Relaxed surfaces of MgEr2Ir3 (P4/mmm)

Miller indices refer to the conventional cell with roughly a = 3.3 Å, c = 9.5 Å. A slab's termination, or an adsorbate's site, needn't be the most stable one. Unless it was free, the lattice is the bulk crystal's, which may come from another functional.

A (110) slab (10 Er, 15 Ir and 5 Mg atoms), relaxed in r2SCAN:
30
Lattice="4.674 0 0 0 9.7078 0 0 0 24.628" pbc="T T F"
Er 0 3.125 7.478
Er 0 6.583 7.478
Mg 0 0 7.736
Ir 2.337 4.854 7.705
Ir 2.337 1.327 7.866
Ir 2.337 8.381 7.866
Er 2.337 3.175 9.926
Ir 0 4.854 9.857
Er 2.337 6.533 9.926
Ir 0 1.546 9.994
Ir 0 8.162 9.994
Mg 2.337 0 10.141
Mg 0 0 12.314
Ir 2.337 1.541 12.314
Er 0 3.177 12.314
Ir 2.337 4.854 12.314
Er 0 6.531 12.314
Ir 2.337 8.167 12.314
Mg 2.337 0 14.487
Ir 0 1.546 14.634
Ir 0 8.162 14.634
Er 2.337 3.175 14.702
Er 2.337 6.533 14.702
Ir 0 4.854 14.771
Ir 2.337 1.327 16.762
Ir 2.337 8.381 16.762
Mg 0 0 16.892
Ir 2.337 4.854 16.923
Er 0 3.125 17.15
Er 0 6.583 17.15

A (103) slab (10 Er, 15 Ir and 5 Mg atoms), relaxed in r2SCAN:
30
Lattice="3.305 0 0 0 13.8762 0 0 0 24.7493" pbc="T T F"
Er 0 2.415 7.538
Ir 1.653 4.855 7.75
Er 0 7.183 7.704
Ir 1.653 0.158 7.788
Mg 0 11.542 7.755
Ir 1.653 9.367 8.221
Ir 1.653 2.313 9.912
Er 0 4.703 10.004
Er 0 13.754 9.976
Ir 1.653 7.031 10.134
Ir 1.653 11.398 10.087
Mg 0 9.159 10.271
Er 0 2.227 12.326
Ir 1.653 4.594 12.327
Mg 0 6.792 12.375
Ir 1.653 8.989 12.423
Er 0 11.356 12.423
Ir 1.653 13.73 12.375
Mg 0 4.424 14.478
Ir 1.653 6.552 14.615
Ir 1.653 2.185 14.662
Er 0 8.88 14.745
Ir 1.653 11.27 14.837
Er 0 13.706 14.773
Ir 1.653 4.216 16.528
Mg 0 2.041 16.994
Er 0 6.4 17.045
Ir 1.653 8.728 16.999
Ir 1.653 13.425 16.962
Er 0 11.168 17.211

A (102) slab (20 Er, 30 Ir and 10 Mg atoms), relaxed in r2SCAN:
60
Lattice="6.6101 0 0 0 11.7445 0 0 0 28.9393" pbc="T T F"
Mg 0 11.175 7.874
Er 3.305 7.117 8.427
Er 0 7.609 8.521
Ir 2.035 9.643 8.677
Ir 4.575 9.643 8.677
Ir 1.533 5.109 9.015
Ir 5.077 5.109 9.015
Er 0 2.65 9.232
Er 3.305 2.678 9.168
Ir 1.657 0.366 9.787
Ir 4.953 0.366 9.787
Mg 0 9.924 10.58
Ir 1.659 7.796 10.892
Ir 4.951 7.796 10.892
Mg 3.305 9.888 10.851
Er 3.305 5.477 11.231
Er 0 5.51 11.263
Ir 1.663 3.085 11.518
Ir 4.947 3.085 11.518
Er 0 0.789 12.093
Er 3.305 0.805 12.11
Ir 1.613 10.237 12.786
Ir 4.997 10.237 12.786
Mg 0 8.033 13.141
Mg 3.305 8.027 13.167
Ir 1.658 5.895 13.573
Ir 4.952 5.895 13.573
Er 0 3.561 13.937
Er 3.305 3.563 13.919
Ir 1.653 1.222 14.47
Ir 4.958 1.222 14.47
Er 0 10.625 15.021
Er 3.305 10.627 15.003
Ir 1.647 8.293 15.366
Ir 4.963 8.293 15.366
Mg 0 6.161 15.773
Mg 3.305 6.156 15.798
Ir 1.692 3.951 16.153
Ir 4.918 3.951 16.153
Er 0 1.639 16.829
Er 3.305 1.655 16.847
Ir 1.642 11.103 17.421
Ir 4.968 11.103 17.421
Er 0 8.712 17.708
Er 3.305 8.678 17.676
Ir 1.646 6.392 18.048
Ir 4.964 6.392 18.048
Mg 0 4.3 18.089
Mg 3.305 4.264 18.359
Ir 1.648 2.078 19.152
Ir 4.962 2.078 19.152
Er 3.305 11.538 19.707
Er 0 11.511 19.772
Ir 1.772 9.079 19.925
Ir 4.838 9.079 19.925
Ir 1.27 4.545 20.262
Ir 5.34 4.545 20.262
Er 3.305 6.58 20.418
Er 0 7.072 20.513
Mg 3.305 3.013 21.065

A (111) slab (20 Er, 30 Ir and 10 Mg atoms), relaxed in r2SCAN:
60
Lattice="9.348 0 0 2.337 9.9851 0 0 0 26.6405" pbc="T T F"
Ir 9.537 4.56 7.917
Er 7.09 5.843 8.032
Er 2.445 5.917 8
Ir 4.774 7.516 8.66
Ir 9.434 7.519 8.729
Mg 7.067 8.879 8.84
Mg 2.438 8.896 8.857
Ir 7.07 0.124 9.291
Ir 2.417 0.23 9.288
Er 4.72 2.022 9.287
Er 9.359 2.03 9.266
Ir 2.405 3.673 9.829
Ir 7.034 3.655 9.863
Er 4.716 5.275 10.276
Er 9.392 5.296 10.406
Ir 2.388 6.884 10.729
Ir 7.041 6.865 10.714
Mg 4.707 8.327 11.156
Mg 9.365 8.321 11.233
Ir 2.358 9.834 11.42
Ir 7.03 9.852 11.402
Er 7.027 1.438 11.722
Er 2.343 1.461 11.707
Ir 9.358 3.035 12.136
Ir 4.69 3.062 12.099
Er 2.358 4.704 12.583
Er 7.019 4.699 12.593
Ir 4.681 6.31 12.928
Ir 9.354 6.316 13.028
Mg 2.337 7.797 13.32
Mg 7.011 7.797 13.32
Ir 4.668 9.279 13.613
Ir 9.341 9.285 13.713
Er 4.667 0.91 14.047
Er 9.327 0.905 14.058
Ir 6.995 2.547 14.541
Ir 2.327 2.575 14.504
Er 9.342 4.148 14.934
Er 4.658 4.172 14.918
Ir 6.992 5.743 15.238
Ir 2.316 5.761 15.221
Mg 4.657 7.274 15.408
Mg 9.315 7.267 15.485
Ir 2.286 8.71 15.912
Ir 6.981 8.729 15.926
Er 2.293 0.313 16.234
Er 6.969 0.334 16.365
Ir 9.28 1.936 16.812
Ir 4.651 1.954 16.778
Ir 4.615 5.486 17.349
Er 2.326 3.58 17.375
Er 6.965 3.587 17.354
Ir 9.268 5.38 17.353
Mg 2.236 6.698 17.783
Mg 6.955 6.715 17.801
Ir 4.588 8.076 17.911
Ir 9.248 8.079 17.981
Er 11.577 9.677 18.64
Er 6.932 9.751 18.609
Ir 2.148 1.05 18.724
